Relaxed structures from a DFT study of a regular O atom near the interface of amorphous HfO2 on amorphous InGaZn4O7

They can include metastable forms and reference structures, such as a clean host or a free molecule. Learned potentials proposed many of the starting structures, and made any amorphous part.

A reaction's end (Ga11HHf40In11O157Zn44, charge +1), relaxed in r2SCAN:
264
Lattice="11 0 0 0 11 0 0 0 26.5684" pbc="T T T"
O 4.383 8.623 0.148
O 10.947 7.117 0.547
O 2.951 6.478 0.666
In 1.471 2.506 0.859
O 6.779 8.974 0.903
O 9.719 9.497 0.861
Zn 7.343 7.114 1.109
Zn 0.162 10.78 1.059
O 6.181 5.556 1.311
Zn 5.907 1.798 1.425
O 1.288 4.472 1.486
Zn 2.858 8.366 1.461
O 1.862 9.964 1.505
O 5.17 10.984 1.529
In 7.995 10.518 1.574
O 10.863 1.565 2.024
Zn 4.433 6.017 1.965
Zn 3.329 0.055 2.169
Zn 10.181 7.932 2.173
O 7.803 1.444 2.314
O 2.633 1.856 2.483
Zn 5.545 9.143 2.494
O 5.409 3.252 2.57
O 8.916 4.13 2.656
Zn 6.941 4.37 2.679
Ga 9.307 2.364 2.763
O 8.437 7.256 2.774
O 4.25 7.804 2.872
Zn 1.485 5.183 3.223
O 3.463 5.424 3.611
O 7.063 9.954 3.565
Zn 0.992 1.846 3.72
In 3.747 3.216 3.729
O 0.126 6.517 3.651
O 10.264 9.18 3.908
O 4.008 10.578 4.02
In 9.07 5.704 4.107
Zn 5.813 0.242 4.36
O 1.735 3.528 4.441
Zn 8.212 8.662 4.401
O 9.973 1.889 4.503
O 7.116 4.887 4.605
Ga 3.635 7.057 4.589
O 2.201 8.356 4.564
Zn 10.141 10.951 4.697
Ga 0.414 7.966 4.766
O 5.049 2.062 5.015
O 1.286 0.302 5.091
Ga 2.747 10.03 5.166
Zn 6.378 3.371 5.447
O 8.296 7.205 5.658
O 5.059 7.392 5.706
Zn 1.067 4.688 5.907
O 10.072 4.965 5.86
Zn 9.583 3.069 6.091
Zn 6.548 6.157 6.061
O 8.928 10.455 6.12
O 2.384 6.099 6.263
O 6.034 10.84 6.366
Ga 1.217 1.345 6.641
O 0.113 7.96 6.58
Zn 4.695 1.287 6.742
O 7.79 2.441 6.723
Zn 5.375 8.997 6.723
Ga 7.691 0.528 6.948
O 0.474 2.979 6.914
O 5.396 4.536 6.853
O 3.282 9.49 6.891
In 9.495 6.581 7.307
Zn 10.183 9.581 7.346
O 2.885 1.139 7.42
Zn 3.74 5.301 7.428
Zn 2.006 7.668 7.551
O 0.236 0.228 7.746
O 7.68 5.536 7.968
O 6.351 8.345 8.335
O 5.303 2.034 8.433
In 6.649 3.66 8.372
Ga 2.655 10.461 8.469
Zn 0.686 3.906 8.684
O 10.742 5.605 8.726
O 9.398 8.41 8.738
O 7.745 0.28 8.756
O 2.648 4.131 8.843
O 3.531 6.88 8.816
O 1.534 9.043 8.933
Zn 3.381 2.361 9.169
Zn 4.624 8.365 9.424
Ga 0.283 0.939 9.454
In 6.747 6.482 9.567
O 4.201 10.249 9.592
Zn 5.677 0.651 9.728
O 10.645 2.609 9.708
In 7.665 9.366 9.772
O 2.081 0.809 9.877
O 5.405 4.888 10.01
In 10.91 8.947 10.279
Zn 8.251 1.339 10.4
O 7.453 3.142 10.387
In 3.356 5.495 10.4
Ga 10.277 5.939 10.442
O 10.158 10.913 10.435
O 6.015 7.984 10.849
O 4.327 1.97 10.925
O 8.426 6.155 10.866
O 0.467 7.151 11.141
O 6.897 10.983 11.104
Zn 5.689 3.385 11.337
O 8.892 8.874 11.47
In 3.335 10.922 11.513
Zn 10.505 2.64 11.624
Zn 8.374 4.351 11.665
O 10.41 4.6 11.723
O 2.453 4.458 11.974
O 1.577 9.806 11.998
O 3.678 6.87 12.103
Zn 2.02 7.917 12.195
Zn 9.362 10.599 12.245
O 9.04 1.562 12.333
Zn 3.182 2.646 12.392
H 1.316 3.369 12.463
Zn 8.268 7.408 12.545
Ga 5.153 7.914 12.566
O 4.7 9.711 12.631
O 1.04 2.455 12.779
Zn 6.375 10.771 12.95
O 5.126 3.961 13.137
Zn 0.245 5.601 13.19
O 3.686 0.957 13.4
O 6.531 6.997 13.419
O 8.147 4.097 13.569
Zn 3.425 5.146 13.569
Zn 1.041 10.621 13.732
O 6.529 1.589 13.831
O 1.365 7.103 13.822
Ga 8.251 2.273 13.91
O 9.524 6.637 13.889
O 10.151 9.917 13.868
Zn 6.433 5.062 13.998
O 7.139 9.565 14.291
O 2.975 3.188 14.443
Zn 10.697 8.104 14.42
Zn 4.094 10.214 14.605
Hf 4.809 2.212 14.746
O 10.878 4.291 14.707
O 4.504 8.156 14.76
O 2.229 9.636 14.929
Hf 1.141 2.731 14.993
O 9.302 1.519 15.218
O 1.024 0.808 15.326
Hf 9.225 5.248 15.428
O 3.108 5.703 15.412
Hf 8.71 10.314 15.384
Hf 2.573 7.65 15.504
O 7.219 5.883 15.631
Hf 6.47 7.833 15.555
O 4.716 0.63 16.014
O 5.113 3.735 16.058
O 8.466 8.339 16.123
O 8.156 3.738 16.247
O 0.63 7.895 16.192
O 7.486 0.456 16.533
O 10.275 10 16.575
O 1.764 3.33 16.809
Hf 1.313 10.282 16.835
O 5.335 6.566 17.039
O 5.857 9.091 17.039
Hf 3.356 4.617 17.126
O 9.775 6.037 17.18
O 2.868 8.789 17.241
Hf 8.675 2.041 17.264
Hf 6.565 4.718 17.418
Hf 10.092 8.047 17.505
Hf 5.818 0.061 17.691
O 1.886 0.769 17.957
O 10.202 3.518 18.084
Hf 4.439 7.921 18.235
O 10.132 1.029 18.289
O 2.916 6.229 18.255
O 7.215 2.892 18.37
Hf 0.85 2.341 18.541
O 4.846 4.271 18.508
O 0.314 9.433 18.642
O 7.641 5.818 18.766
O 8.721 8.691 18.919
O 7.493 0.336 18.989
O 4.724 9.877 18.997
O 5.049 1.489 19.204
O 2.29 3.811 19.209
Hf 9.517 5.112 19.22
O 0.277 6.894 19.329
Hf 9.348 10.615 19.591
O 5.622 7.42 19.847
Hf 4.155 3.233 20.108
Hf 1.816 5.684 20.085
Hf 7.639 7.711 20.315
Hf 7.187 2.001 20.351
O 8.625 3.653 20.413
Hf 1.059 8.78 20.367
O 0.611 2 20.527
O 2.369 10.34 20.532
O 2.768 7.584 20.557
Hf 4.332 10.979 20.576
O 10.936 4.684 20.73
O 8.971 1.135 20.857
O 8.969 6.425 20.939
O 5.867 3.425 21.117
O 10.864 10.351 21.062
O 3.311 1.678 21.204
O 3.543 5.007 21.182
O 8.331 9.531 21.286
O 6.146 0.523 21.433
Hf 9.998 2.749 21.593
Hf 4.67 7.393 21.683
Hf 1.564 0.713 21.858
O 4.677 9.457 21.913
O 10.94 8.007 22.065
O 6.686 8.003 22.172
O 1.391 5.97 22.301
Hf 10.2 5.915 22.485
O 5.72 5.892 22.641
O 7.826 2.537 22.667
Hf 6.56 10.056 22.744
Hf 9.858 9.874 22.853
O 10.822 1.165 22.953
O 1.715 3.283 22.972
Hf 6.525 4.082 22.981
O 1.659 9.736 22.999
Hf 2.942 4.705 23.147
O 10.281 3.961 23.21
O 8.253 5.5 23.434
O 3.538 7.281 23.361
Hf 1.512 7.73 23.475
O 4.605 3.497 23.636
O 8.262 10.896 23.567
O 2.343 1.014 23.794
O 8.814 8.277 23.786
Hf 7.089 7.083 24.105
O 5.709 0.593 24.23
Hf 0.531 2.479 24.501
O 10.934 6.723 24.469
O 6.026 8.892 24.516
Hf 7.742 1.521 24.664
O 10.784 9.661 24.718
Hf 4.049 1.9 24.86
Zn 9.127 4.156 24.912
O 2.438 5.686 24.868
O 7.174 3.592 24.973
Hf 1.838 10.442 25.009
O 9.531 2.104 25.107
O 5.579 6.118 25.255
O 2.138 8.423 25.293
Hf 3.894 7.172 25.481
O 2.388 2.921 25.603
Hf 9.837 8.101 25.646
O 10.97 4.113 25.747
O 3.652 0.039 25.774
O 8.18 6.995 25.908
O 0.804 0.881 26.053
Hf 5.546 10.191 26.074
O 7.272 0.402 26.321
Zn 5.899 4.409 26.272
O 5.111 2.606 26.376
Hf 1.087 5.636 26.422

A reaction's end (Ga11HHf40In11O157Zn44, charge +1), relaxed in HSE06:
264
Lattice="11 0 0 0 11 0 0 0 26.5684" pbc="T T T"
O 4.374 8.605 0.133
O 10.937 7.104 0.546
O 2.936 6.465 0.648
In 1.478 2.497 0.847
O 6.762 8.951 0.911
O 9.706 9.486 0.879
Zn 7.335 7.087 1.104
Zn 0.154 10.775 1.05
O 6.161 5.533 1.311
Zn 5.903 1.771 1.415
Zn 2.848 8.355 1.44
O 1.28 4.456 1.458
O 1.853 9.954 1.497
O 5.154 10.961 1.517
In 7.974 10.49 1.567
O 10.871 1.567 2.016
Zn 4.415 6.019 1.962
Zn 3.315 0.048 2.169
Zn 10.169 7.91 2.18
O 7.822 1.409 2.285
O 2.632 1.855 2.465
Zn 5.525 9.132 2.497
O 5.412 3.206 2.585
O 8.899 4.1 2.672
Zn 6.921 4.353 2.686
Ga 9.306 2.34 2.753
O 8.432 7.217 2.778
O 4.22 7.794 2.873
Zn 1.484 5.155 3.199
O 3.461 5.399 3.599
O 7.042 9.931 3.571
Zn 0.99 1.829 3.711
In 3.747 3.193 3.723
O 0.118 6.481 3.665
O 10.254 9.144 3.926
O 3.978 10.567 4.024
In 9.058 5.672 4.107
Zn 5.778 0.193 4.407
O 1.737 3.507 4.425
Zn 8.204 8.626 4.388
O 9.959 1.861 4.493
O 7.105 4.861 4.61
Ga 3.611 7.029 4.591
O 2.183 8.337 4.587
Zn 10.13 10.924 4.709
Ga 0.401 7.927 4.778
O 5.028 2.06 5.036
O 1.272 0.287 5.087
Ga 2.726 10.013 5.173
Zn 6.377 3.35 5.475
O 8.287 7.17 5.661
O 5.036 7.37 5.705
Zn 1.053 4.657 5.888
O 10.052 4.932 5.854
Zn 6.528 6.139 6.044
Zn 9.571 3.033 6.086
O 8.906 10.429 6.122
O 2.374 6.07 6.224
O 5.996 10.826 6.404
Ga 1.206 1.318 6.642
O 0.093 7.919 6.589
O 7.771 2.409 6.744
Zn 4.684 1.311 6.771
Zn 5.317 8.946 6.809
Ga 7.672 0.496 6.941
O 0.471 2.956 6.917
O 5.388 4.504 6.882
O 3.252 9.477 6.901
In 9.475 6.535 7.298
Zn 10.163 9.545 7.341
O 2.871 1.113 7.401
Zn 3.741 5.33 7.415
Zn 2.026 7.673 7.533
O 0.181 0.226 7.722
O 7.663 5.514 7.998
In 6.608 3.659 8.41
O 6.295 8.335 8.407
O 5.253 2.031 8.515
Ga 2.663 10.447 8.494
Zn 0.667 3.879 8.687
O 10.679 5.55 8.73
O 3.543 6.884 8.739
O 9.379 8.372 8.743
O 7.696 0.245 8.751
O 2.617 4.158 8.901
O 1.512 9.042 8.936
Zn 3.333 2.366 9.188
Ga 0.267 0.91 9.432
Zn 5.771 0.506 9.576
In 6.757 6.493 9.578
Zn 4.589 8.323 9.635
O 4.204 10.254 9.626
O 2.066 0.799 9.821
O 10.688 2.586 9.778
In 7.705 9.345 9.821
O 5.395 4.931 10.052
In 10.891 8.91 10.253
Zn 8.267 1.345 10.43
O 7.372 3.112 10.399
In 3.363 5.556 10.371
Ga 10.242 5.896 10.44
O 10.124 10.882 10.378
O 8.434 6.09 10.882
O 6.247 8.036 10.909
O 6.924 0.001 11.101
O 4.045 2.156 11.054
O 0.503 7.09 11.092
Zn 5.568 3.368 11.352
In 3.375 0.059 11.528
O 9 8.862 11.483
Zn 8.41 4.253 11.617
O 3.755 7.321 11.569
Zn 10.756 2.597 11.707
O 10.485 4.565 11.77
O 1.602 9.974 11.969
O 2.492 4.747 12.122
Zn 2.124 8.166 12.098
Zn 9.469 10.625 12.24
O 9.089 1.608 12.305
Zn 2.742 2.725 12.412
Zn 8.29 7.401 12.527
Ga 5.202 8.015 12.545
O 4.75 9.805 12.613
Zn 0.83 5.723 12.697
O 1.007 1.937 12.97
Zn 6.424 10.811 12.957
O 5.167 3.987 13.201
O 6.522 7.021 13.406
O 3.728 0.981 13.462
O 8.209 4.108 13.541
H 10.378 4.204 13.642
O 1.495 7.256 13.689
Zn 1.066 10.863 13.711
O 6.569 1.616 13.838
Zn 3.535 4.971 13.82
Ga 8.287 2.278 13.886
Zn 6.519 5.099 13.932
O 9.524 6.7 13.906
O 10.21 9.983 13.891
Zn 10.769 8.121 14.325
O 7.19 9.58 14.295
O 2.916 3.163 14.443
O 10.794 4.266 14.524
Zn 4.076 10.275 14.586
Hf 4.815 2.219 14.704
O 4.513 8.171 14.661
O 2.208 9.732 14.932
Hf 1.09 2.65 14.998
O 9.366 1.581 15.205
Hf 9.183 5.405 15.436
Hf 2.583 7.726 15.434
Hf 8.771 10.295 15.407
O 3.029 5.751 15.491
Hf 6.49 7.88 15.523
O 1.025 0.837 15.562
O 7.222 5.918 15.612
O 4.774 0.681 16.025
O 5.026 3.777 16.054
O 0.644 7.84 16.13
O 8.489 8.334 16.137
O 8.175 3.802 16.228
O 7.567 0.458 16.55
O 10.323 9.966 16.598
O 1.683 3.379 16.785
Hf 1.363 10.297 16.905
O 5.352 6.588 17.008
O 5.858 9.115 16.997
Hf 8.721 2.099 17.221
Hf 3.31 4.628 17.189
O 9.809 6.042 17.197
O 2.901 8.777 17.202
Hf 6.537 4.699 17.385
Hf 10.161 8.05 17.514
Hf 5.855 0.077 17.681
O 1.94 0.776 18.059
O 10.187 3.512 18.074
Hf 4.473 7.925 18.205
O 10.13 1.026 18.28
O 7.201 2.845 18.311
O 2.965 6.246 18.349
Hf 0.849 2.332 18.54
O 4.843 4.26 18.512
O 0.377 9.421 18.643
O 7.622 5.776 18.726
O 8.771 8.673 18.928
O 7.468 0.273 19.023
O 4.727 9.889 18.964
O 5.074 1.487 19.218
O 2.293 3.82 19.172
Hf 9.473 5.085 19.221
O 0.315 6.922 19.347
Hf 9.339 10.617 19.585
O 5.629 7.447 19.848
Hf 4.154 3.224 20.11
Hf 1.813 5.689 20.11
Hf 7.164 1.974 20.322
Hf 7.648 7.735 20.324
O 8.603 3.622 20.384
Hf 1.057 8.771 20.399
O 0.59 2.008 20.527
O 2.376 10.323 20.565
Hf 4.331 10.97 20.559
O 10.906 4.689 20.721
O 2.736 7.568 20.661
O 8.949 1.125 20.846
O 8.947 6.408 20.919
O 5.867 3.409 21.109
O 10.85 10.34 21.057
O 3.3 1.667 21.177
O 3.521 4.96 21.196
O 8.331 9.522 21.287
O 6.128 0.521 21.44
Hf 9.966 2.732 21.596
Hf 4.676 7.396 21.69
Hf 1.553 0.718 21.847
O 4.686 9.451 21.903
O 10.927 7.978 22.072
O 6.689 8.001 22.178
O 1.373 5.928 22.315
Hf 10.187 5.902 22.473
O 5.726 5.886 22.634
O 7.832 2.536 22.666
Hf 6.556 10.055 22.747
O 10.813 1.155 22.947
Hf 9.867 9.858 22.863
O 1.701 3.238 22.967
Hf 6.518 4.071 22.97
O 1.596 9.715 22.997
O 10.271 3.951 23.197
Hf 2.919 4.663 23.151
O 8.251 5.495 23.425
O 3.545 7.269 23.366
Hf 1.516 7.699 23.463
O 4.597 3.481 23.628
O 8.263 10.886 23.561
O 2.35 0.978 23.775
O 8.816 8.271 23.793
Hf 7.089 7.078 24.105
O 5.713 0.582 24.226
Hf 0.516 2.462 24.502
O 10.936 6.719 24.471
O 6.03 8.885 24.51
Hf 7.734 1.504 24.66
O 10.766 9.666 24.745
Hf 4.045 1.876 24.852
Zn 9.118 4.139 24.895
O 2.43 5.677 24.856
O 7.164 3.577 24.957
Hf 1.826 10.425 24.994
O 9.52 2.096 25.106
O 5.577 6.112 25.249
O 2.135 8.41 25.272
Hf 3.887 7.154 25.472
O 2.383 2.9 25.586
Hf 9.835 8.091 25.648
O 10.968 4.102 25.728
O 3.649 0.019 25.752
O 8.18 6.986 25.905
O 0.807 0.876 26.044
Hf 5.538 10.171 26.075
O 7.265 0.376 26.312
Zn 5.889 4.393 26.259
O 5.105 2.586 26.364
Hf 1.074 5.629 26.404

A reaction's end (Ga11HHf40In11O157Zn44, charge +1), relaxed in HSE06:
264
Lattice="11 0 0 0 11 0 0 0 26.5684" pbc="T T T"
O 4.394 8.61 0.124
O 2.949 6.471 0.638
O 10.951 7.112 0.557
In 1.463 2.517 0.841
O 6.775 8.954 0.903
O 9.705 9.49 0.891
Zn 0.141 10.79 1.036
Zn 7.339 7.087 1.1
O 6.156 5.538 1.309
Zn 5.894 1.782 1.429
Zn 2.844 8.365 1.403
O 1.86 9.971 1.426
O 1.288 4.474 1.457
O 5.158 10.966 1.517
In 7.973 10.496 1.575
O 10.855 1.576 2.019
Zn 4.404 6.011 1.957
Zn 3.309 0.058 2.146
Zn 10.15 7.909 2.186
O 7.807 1.415 2.295
O 2.612 1.86 2.463
Zn 5.526 9.127 2.47
O 5.391 3.219 2.596
O 8.885 4.105 2.687
Zn 6.909 4.36 2.683
Ga 9.291 2.345 2.763
O 8.415 7.219 2.789
O 4.209 7.804 2.853
Zn 1.456 5.157 3.207
O 3.435 5.413 3.604
O 7.022 9.928 3.57
Zn 0.974 1.825 3.71
In 3.715 3.201 3.722
O 0.089 6.468 3.686
O 10.239 9.138 3.932
O 3.931 10.572 4.013
In 9.03 5.678 4.126
Zn 5.737 0.174 4.393
O 1.707 3.508 4.434
Zn 8.183 8.636 4.416
O 9.937 1.861 4.505
O 7.076 4.859 4.613
Ga 3.605 7.059 4.554
O 2.155 8.332 4.591
Zn 10.103 10.921 4.708
Ga 0.374 7.916 4.794
O 4.985 2.051 5.028
O 1.229 0.284 5.096
Ga 2.691 10.016 5.173
Zn 6.333 3.341 5.444
O 8.246 7.165 5.682
O 5 7.373 5.701
Zn 1.01 4.652 5.903
O 10.006 4.932 5.885
Zn 6.485 6.14 6.032
Zn 9.529 3.031 6.096
O 8.853 10.403 6.095
O 2.306 6.061 6.272
O 5.948 10.814 6.391
Ga 1.14 1.32 6.649
O 0.041 7.915 6.598
O 7.721 2.395 6.73
Zn 4.624 1.289 6.751
Zn 5.269 8.94 6.822
Ga 7.625 0.478 6.921
O 0.427 2.968 6.949
O 5.334 4.512 6.861
O 3.23 9.481 6.896
In 9.433 6.527 7.331
Zn 10.116 9.55 7.339
O 2.81 1.104 7.392
Zn 3.69 5.329 7.435
Zn 1.983 7.661 7.54
O 0.058 0.282 7.725
O 7.618 5.491 8.024
In 6.541 3.635 8.361
O 6.235 8.319 8.421
O 5.178 2.015 8.492
Ga 2.635 10.447 8.489
O 7.645 0.216 8.728
Zn 0.628 3.906 8.712
O 9.325 8.371 8.741
O 10.603 5.543 8.817
O 3.497 6.877 8.77
O 2.578 4.159 8.936
O 1.448 9.068 8.881
Zn 3.268 2.351 9.183
Ga 0.222 0.95 9.44
Zn 5.728 0.508 9.564
In 6.696 6.484 9.576
O 4.162 10.244 9.63
Zn 4.536 8.312 9.681
O 2.016 0.785 9.812
In 7.644 9.324 9.822
O 10.694 2.632 9.873
O 5.354 4.914 10.074
In 10.856 8.942 10.226
O 7.264 2.997 10.314
Zn 8.255 1.273 10.41
In 3.308 5.556 10.412
O 10.073 10.906 10.372
Ga 10.221 5.974 10.525
O 8.397 6.042 10.921
O 6.215 8.005 10.931
O 3.985 2.121 11.044
O 0.471 7.161 11.088
O 6.877 10.98 11.083
Zn 5.469 3.328 11.331
In 3.341 0.025 11.542
Zn 8.095 4.215 11.479
O 8.958 8.853 11.475
O 3.718 7.329 11.581
Zn 10.712 2.55 11.798
O 10.487 4.611 11.904
O 1.579 9.954 11.983
Zn 2.022 8.098 12.086
O 2.488 4.731 12.186
Zn 9.456 10.594 12.25
O 9.055 1.572 12.29
Zn 2.732 2.703 12.44
H 9.86 4.755 12.645
Zn 8.248 7.429 12.564
Ga 5.159 8.004 12.587
O 4.745 9.804 12.615
O 1.011 1.915 13.007
Zn 6.421 10.802 12.952
O 5.229 3.98 13.188
Zn 0.905 5.484 13.187
O 8.263 4.099 13.405
O 6.5 7.002 13.425
O 3.745 0.982 13.464
O 1.491 7.243 13.727
Zn 1.061 10.885 13.742
O 6.586 1.613 13.834
Zn 3.635 4.96 13.844
Ga 8.304 2.283 13.873
O 9.527 6.675 13.885
O 10.223 9.968 13.886
Zn 6.584 5.076 13.967
Zn 10.766 8.11 14.317
O 7.217 9.56 14.262
O 2.951 3.172 14.445
O 10.984 4.367 14.627
Zn 4.086 10.276 14.592
Hf 4.836 2.207 14.71
O 4.521 8.175 14.655
O 2.217 9.755 14.949
Hf 1.11 2.714 15.026
O 9.374 1.556 15.174
Hf 9.328 5.327 15.416
Hf 2.596 7.743 15.447
Hf 8.776 10.296 15.392
O 3.065 5.765 15.488
Hf 6.527 7.844 15.526
O 1.001 0.873 15.608
O 7.303 5.898 15.606
O 4.794 0.678 16.03
O 5.078 3.793 16.024
O 0.653 7.864 16.132
O 8.496 8.342 16.134
O 8.227 3.763 16.15
O 7.581 0.458 16.537
O 10.315 9.977 16.603
O 1.801 3.343 16.826
Hf 1.358 10.318 16.907
O 5.397 6.583 16.991
O 5.878 9.11 16.981
Hf 8.766 2.081 17.198
Hf 3.368 4.639 17.189
O 9.843 6.043 17.19
O 2.919 8.778 17.214
Hf 6.598 4.695 17.355
Hf 10.159 8.055 17.501
Hf 5.883 0.07 17.678
O 10.237 3.514 18.035
O 1.973 0.754 18.093
Hf 4.509 7.929 18.195
O 10.167 1.031 18.284
O 7.254 2.85 18.276
O 3.013 6.25 18.354
Hf 0.898 2.329 18.539
O 4.897 4.251 18.497
O 7.664 5.761 18.711
O 0.368 9.427 18.65
O 8.78 8.672 18.925
O 7.506 0.275 19.008
O 4.763 9.884 18.965
O 5.115 1.489 19.213
O 2.332 3.827 19.2
Hf 9.517 5.079 19.204
O 0.353 6.921 19.352
Hf 9.377 10.611 19.581
O 5.661 7.442 19.842
Hf 4.192 3.23 20.105
Hf 1.849 5.692 20.114
Hf 7.2 1.972 20.302
Hf 7.678 7.731 20.327
O 8.645 3.608 20.357
Hf 1.08 8.769 20.393
O 0.621 2.006 20.529
O 2.407 10.317 20.578
Hf 4.362 10.97 20.557
O 10.936 4.687 20.718
O 2.762 7.571 20.67
O 8.976 1.117 20.844
O 8.978 6.399 20.911
O 5.908 3.409 21.101
O 10.882 10.34 21.062
O 3.336 1.668 21.174
O 3.569 4.975 21.2
O 8.366 9.517 21.288
O 6.164 0.521 21.431
Hf 9.993 2.726 21.591
Hf 4.704 7.392 21.684
Hf 1.583 0.719 21.848
O 4.719 9.451 21.896
O 10.956 7.976 22.072
O 6.718 8.001 22.177
O 1.404 5.926 22.314
Hf 10.219 5.899 22.463
O 5.76 5.888 22.637
O 7.873 2.543 22.663
Hf 6.588 10.056 22.74
O 10.839 1.156 22.945
Hf 9.901 9.862 22.868
O 1.738 3.237 22.962
Hf 6.548 4.069 22.965
O 1.605 9.72 23.016
Hf 2.952 4.664 23.148
O 10.307 3.95 23.192
O 8.285 5.495 23.424
O 3.577 7.279 23.365
Hf 1.546 7.7 23.462
O 4.628 3.48 23.625
O 8.292 10.889 23.559
O 2.365 0.979 23.786
O 8.844 8.273 23.795
Hf 7.118 7.078 24.102
O 5.739 0.584 24.222
Hf 0.544 2.466 24.493
O 10.966 6.723 24.48
O 6.058 8.887 24.506
Hf 7.76 1.505 24.659
O 2.457 5.681 24.849
O 10.778 9.68 24.765
Hf 4.062 1.881 24.852
Zn 9.144 4.139 24.887
O 7.186 3.578 24.954
Hf 1.842 10.427 25.015
O 9.544 2.102 25.102
O 5.603 6.115 25.247
O 2.153 8.407 25.275
Hf 3.915 7.156 25.465
O 2.406 2.905 25.589
O 3.675 0.025 25.75
O 10.995 4.103 25.729
Hf 9.854 8.096 25.652
O 8.198 6.988 25.909
O 0.818 0.893 26.046
Hf 5.562 10.177 26.063
Zn 5.908 4.395 26.25
O 7.287 0.377 26.31
O 5.125 2.59 26.366
Hf 1.09 5.645 26.393
